Relaxed surfaces of TiN2Zn (P3m1)

Miller indices refer to the conventional cell with roughly a = 3.1 Å, c = 5.1 Å. A slab's termination, or an adsorbate's site, needn't be the most stable one. Unless it was free, the lattice is the bulk crystal's, which may come from another functional.

A (01-11) slab (14 N, 7 Ti and 7 Zn atoms), relaxed in r2SCAN+rVV10 with the first 12 atoms held:
28
Lattice="3.058 0 0 -1.529 5.8267 0 0 0 29.728" pbc="T T F"
N 1.529 1.167 12.068
Ti 0 2.392 12.434
N 1.529 3.931 12.64
Zn 0 5.281 12.942
N 0 2.371 14.427
Ti 1.529 3.596 14.793
N 0 5.135 14.999
Zn 0 0.658 15.301
N 1.529 3.575 16.786
Ti 0 4.8 17.152
N 0 0.512 17.357
Zn 1.529 1.861 17.66
N -0.008 4.653 7.427
Zn 0.021 2.807 7.78
Ti 1.508 5.747 7.807
N 1.545 1.52 7.949
N 1.524 5.824 9.746
Ti 1.537 1.295 10.01
N -0.002 2.745 10.344
Zn 1.526 4.074 10.487
N -0.001 4.803 19.203
Ti 0 0.154 19.443
N 1.526 1.749 19.749
Zn -0.007 3.107 20.019
N -0.001 0.237 21.657
Ti 1.533 1.5 21.67
N -0.013 2.963 22.1
Zn 1.515 4.241 22.201

A (11-20) slab (14 N, 7 Ti and 7 Zn atoms), relaxed in r2SCAN+rVV10:
28
Lattice="5.1901 0 0 0 5.2967 0 0 0 23.8741" pbc="T T F"
Zn 2.495 2.265 7.243
N 4.204 1.526 7.306
N 1.206 3.633 7.333
Ti 0.098 5.218 7.569
Ti 5.103 2.511 8.671
N 1.233 0.916 8.774
Zn 2.332 4.493 8.842
N 4.24 4.35 8.872
N 4.232 1.72 10.389
Zn 2.302 1.824 10.378
N 1.281 3.577 10.4
Ti 5.178 5.158 10.466
N 1.229 0.888 11.937
Ti 5.113 2.495 11.937
Zn 2.311 4.409 11.937
N 4.223 4.367 11.937
Ti 5.178 5.158 13.408
N 4.232 1.72 13.486
Zn 2.302 1.824 13.496
N 1.281 3.577 13.474
N 4.24 4.35 15.002
Zn 2.332 4.493 15.032
N 1.233 0.916 15.1
Ti 5.103 2.511 15.203
Ti 0.098 5.218 16.305
N 1.206 3.633 16.541
N 4.204 1.526 16.568
Zn 2.495 2.265 16.631

A (01-12) slab (14 N, 7 Ti and 7 Zn atoms), relaxed in r2SCAN+rVV10 with the first 12 atoms held:
28
Lattice="3.058 0 0 0 7.4156 0 0 0 26.3009" pbc="T T F"
Zn 0 6.671 11.057
N 1.529 5.296 11.199
N 1.529 2.493 11.537
Ti 0 3.771 11.494
Zn 1.529 1.147 12.911
N 0 7.188 13.053
Ti 1.529 5.663 13.348
N 0 4.385 13.39
Zn 0 3.039 14.764
N 1.529 1.664 14.906
Ti 0 0.139 15.201
N 1.529 6.277 15.244
Zn 0 2.686 7.405
N 1.529 1.496 7.469
N 1.529 6.203 7.841
Ti 0 7.342 7.866
Zn 1.529 4.788 9.116
N 0 3.404 9.331
N 0 0.604 9.71
Ti 1.529 1.879 9.659
Zn 1.529 4.958 16.608
N 0 3.564 16.761
N 0 0.72 17.14
Ti 1.529 1.962 17.143
Zn 0 6.694 18.408
N 1.529 5.464 18.637
Ti 0 3.916 18.671
N 1.529 2.727 18.895

A (11-22) slab (16 N, 8 Ti and 8 Zn atoms), relaxed in r2SCAN+rVV10 with the first 13 atoms held:
32
Lattice="5.2967 0 0 0 6.024 0 0 0 25.3673" pbc="T T F"
N 1.766 4.005 10.762
N 0.883 1.331 10.961
Zn 3.531 4.922 11.302
Ti 2.648 2.128 11.431
N 4.414 3.229 12.079
N 3.531 0.555 12.278
Zn 0.883 4.146 12.619
Ti 0 1.352 12.748
N 1.766 2.453 13.396
N 0.883 5.803 13.596
Zn 3.531 3.37 13.937
Ti 2.648 0.576 14.065
N 4.414 1.677 14.714
Zn 1.348 1.199 7.805
N 2.01 5.58 8.161
N 0.991 2.887 8.309
Zn 3.646 0.377 8.902
Ti 2.507 3.869 8.955
N 4.428 4.751 9.531
N 3.519 2.136 9.602
Ti 5.239 2.957 9.922
Zn 0.841 5.715 9.944
N 3.527 5.017 14.882
Zn 0.887 2.621 15.295
Ti 0.063 6.004 15.379
N 1.763 0.845 16.005
N 0.823 4.249 16.344
Ti 2.657 5.073 16.518
Zn 3.45 1.772 16.733
N 4.257 0.033 17.369
N 3.49 3.509 17.533
Ti 4.981 4.459 17.836

A (11-20) slab (56 N, 28 Ti and 28 Zn atoms), relaxed in r2SCAN+rVV10 with the first 48 atoms held:
112
Lattice="7.4156 0 0 -0.3015 14.8282 0 0 0 26.9322" pbc="T T F"
N 0.029 1.291 11.937
Ti 5.536 1.866 11.937
N 3.381 2.189 11.937
Zn 1.375 2.664 11.937
N 3.661 4.998 11.937
Ti 1.753 5.573 11.937
N 7.013 5.896 11.937
Zn 5.007 6.371 11.937
N -0.122 8.705 11.937
Ti 5.385 9.28 11.937
N 3.23 9.603 11.937
Zn 1.224 10.078 11.937
N 3.51 12.412 11.937
Ti 1.602 12.987 11.937
N 6.862 13.31 11.937
Zn 4.856 13.786 11.937
Ti 0.012 0.012 13.466
N 5.272 0.335 13.466
Zn 3.266 0.811 13.466
N 5.553 3.144 13.466
Ti 3.644 3.719 13.466
N 1.489 4.042 13.466
Zn 6.899 4.518 13.466
N 1.77 6.851 13.466
Ti -0.139 7.426 13.466
N 5.122 7.749 13.466
Zn 3.116 8.225 13.466
N 5.402 10.558 13.466
Ti 3.494 11.133 13.466
N 1.338 11.456 13.466
Zn 6.748 11.932 13.466
N 1.619 14.265 13.466
N 0.029 1.291 14.995
Ti 5.536 1.866 14.995
N 3.381 2.189 14.995
Zn 1.375 2.664 14.995
N 3.661 4.998 14.995
Ti 1.753 5.573 14.995
N 7.013 5.896 14.995
Zn 5.007 6.371 14.995
N -0.122 8.705 14.995
Ti 5.385 9.28 14.995
N 3.23 9.603 14.995
Zn 1.224 10.078 14.995
N 3.51 12.412 14.995
Ti 1.602 12.987 14.995
N 6.862 13.31 14.995
Zn 4.856 13.786 14.995
Zn 3.438 0.432 7.348
N 5.365 0.34 7.38
N 1.477 14.381 7.368
Ti 7.037 14.776 7.639
Zn 4.921 13.484 8.538
Zn 1.494 9.23 8.636
N 7.165 8.641 8.825
N 7.38 1.34 8.908
N 3.404 2.131 8.88
N 3.332 9.464 8.874
N 3.407 12.493 8.9
Ti 1.641 13.124 8.886
N 6.868 13.344 8.893
Ti 5.342 1.607 8.995
Zn 1.482 2.459 9.022
Ti 5.288 9.074 9.128
Ti 3.338 11.109 10.2
Zn 6.819 11.776 10.236
N 5.245 0.35 10.428
Zn 3.267 0.726 10.406
N 5.501 3.164 10.362
N 1.512 3.934 10.385
Ti -0.051 7.51 10.439
Zn 3.14 8.115 10.432
N 5.396 10.509 10.367
N 1.357 11.488 10.352
N 1.574 14.311 10.431
Ti 3.519 3.523 10.531
N 1.712 6.873 10.528
N 5.164 7.746 10.454
Ti 7.08 14.759 10.517
Zn 6.996 4.316 10.619
Zn 3.405 0.611 16.322
N 5.48 3.174 16.403
Ti 7.236 7.352 16.424
Zn 3.099 8.212 16.395
Ti 6.918 14.6 16.399
Ti 3.71 3.801 16.492
N 1.517 4.077 16.537
N 1.773 6.843 16.527
N 5.115 7.661 16.529
N 1.365 11.54 16.55
N 1.57 14.346 16.521
N 5.297 0.216 16.56
N 5.38 10.452 16.648
Zn 6.964 4.282 16.671
Ti 3.487 11.159 16.8
Zn 6.822 11.625 16.896
Ti 1.492 12.97 17.812
Ti 1.776 5.501 17.907
N 7.052 5.805 18.035
Ti 5.167 8.902 17.966
N 3.3 9.481 18.023
N 6.954 13.311 18.043
Zn 5.011 13.503 18.013
N 3.549 4.927 18.07
N 7.216 8.613 18.079
N 3.371 12.556 18.095
Zn 5.092 5.95 18.247
Zn 1.641 8.836 18.58
Ti 7.151 7.176 19.329
N 5.222 7.525 19.619
N 1.629 6.99 19.667
Zn 3.428 7.244 19.947
